Relaxed crystal structures

Na2MnO3 (C2/m), relaxed in PBE:
{"group": "C2/m", "cell": {"a": 5.245, "b": 9.092, "c": 5.666, "beta": 108.61}, "sites": [["Mn", "4g", 0, 0.1674, 0], ["Na", "2b", 0, 0.5, 0], ["Na", "2c", 0, 0, 0.5], ["Na", "4h", 0, 0.6581, 0.5], ["O", "4i", 0.1892, 0, 0.1988], ["O", "8j", 0.2572, 0.3101, 0.197]]}

Mn2As2O7 (C2), relaxed in PBE:
{"group": "C2", "cell": {"a": 6.823, "b": 8.84, "c": 4.876, "beta": 103.46}, "sites": [["Mn", "2b", 0, 0.31, 0.5], ["Mn", "2b", 0, 0.6917, 0.5], ["As", "4c", 0.2269, 0.0087, 0.9026], ["O", "2a", 0, 0.0532, 0], ["O", "4c", 0.3954, 1, 0.2229], ["O", "4c", 0.2415, 0.1662, 0.7035], ["O", "4c", 0.2169, 0.8463, 0.7147]]}

KMn3O6 (Cmcm), relaxed in PBE:
{"group": "Cmcm", "cell": {"a": 8.575, "b": 4.944, "c": 13.03}, "sites": [["Mn", "4a", 0, 0, 0], ["Mn", "8e", 0.3327, 0, 0], ["K", "4c", 0, 0.6667, 0.25], ["O", "8f", 0, 0.3345, 0.0768], ["O", "16h", 0.3338, 0.3334, 0.077]]}

KMn3O6 (Cmcm), relaxed in PBE:
{"group": "Cmcm", "cell": {"a": 8.589, "b": 5.18, "c": 13.083}, "sites": [["Mn", "4a", 0, 0, 0], ["Mn", "8e", 0.3355, 0, 0], ["K", "4c", 0, 0.6926, 0.25], ["O", "8f", 0, 0.3736, 0.0816], ["O", "16h", 0.3333, 0.3283, 0.0728]]}

MnTaO4 (P2/c), relaxed in PBE:
{"group": "P2/c", "cell": {"a": 4.655, "b": 5.526, "c": 5.224, "beta": 85.69}, "sites": [["Mn", "2e", 0, 0.153, 0.25], ["Ta", "2f", 0.5, 0.6781, 0.25], ["O", "4g", 0.2374, 0.1041, 0.6119], ["O", "4g", 0.272, 0.3853, 0.0858]]}

MnVO4 (P21/m), relaxed in PBE:
{"group": "P2_1/m", "cell": {"a": 5.064, "b": 6.337, "c": 4.955, "beta": 111.32}, "sites": [["Mn", "2a", 0, 0, 0], ["V", "2e", 0.3333, 0.25, 0.6338], ["O", "2e", 0.175, 0.25, 0.2362], ["O", "2e", 0.6958, 0.25, 0.7489], ["O", "4f", 0.2252, 0.0383, 0.7751]]}

MnTaO4 (Pc), relaxed in PBE:
{"group": "Pc", "cell": {"a": 4.67, "b": 5.725, "c": 5.011, "beta": 92.02}, "sites": [["Mn", "2a", 0, 0.1552, 0.25], ["Ta", "2a", 0.4978, 0.6683, 0.2591], ["O", "2a", 0.2258, 0.1331, 0.568], ["O", "2a", 0.7733, 0.1147, 0.9235], ["O", "2a", 0.267, 0.3766, 0.0825], ["O", "2a", 0.7126, 0.3924, 0.4353]]}

MnGa3O6 (P-1), relaxed in PBE:
{"group": "P-1", "cell": {"a": 6.635, "b": 6.083, "c": 5.818, "alpha": 89.95, "beta": 102.41, "gamma": 76.81}, "sites": [["Mn", "2i", 0.1867, 0.8289, 0.1795], ["Ga", "2i", 0.189, 0.3264, 0.1837], ["Ga", "2i", 0.6737, 0.9586, 0.291], ["Ga", "2i", 0.6833, 0.4525, 0.2965], ["O", "2i", 0.8221, 0.9256, 0.6066], ["O", "2i", 0.829, 0.4124, 0.6132], ["O", "2i", 0.5192, 0.7417, 0.2493], ["O", "2i", 0.5058, 0.2523, 0.2455], ["O", "2i", 0.8299, 0.9232, 0.0507], ["O", "2i", 0.8529, 0.4067, 0.0657]]}

MnAl3O6 (P-1), relaxed in PBE:
{"group": "P-1", "cell": {"a": 6.427, "b": 5.9, "c": 5.661, "alpha": 89.5, "beta": 102.34, "gamma": 76.57}, "sites": [["Mn", "2i", 0.1885, 0.8301, 0.1801], ["Al", "2i", 0.191, 0.3283, 0.1811], ["Al", "2i", 0.6724, 0.9577, 0.2913], ["Al", "2i", 0.6834, 0.4518, 0.2964], ["O", "2i", 0.8176, 0.9144, 0.6008], ["O", "2i", 0.8196, 0.4216, 0.6093], ["O", "2i", 0.5292, 0.739, 0.2495], ["O", "2i", 0.5121, 0.2511, 0.2468], ["O", "2i", 0.8226, 0.9156, 0.0516], ["O", "2i", 0.8543, 0.4146, 0.0734]]}
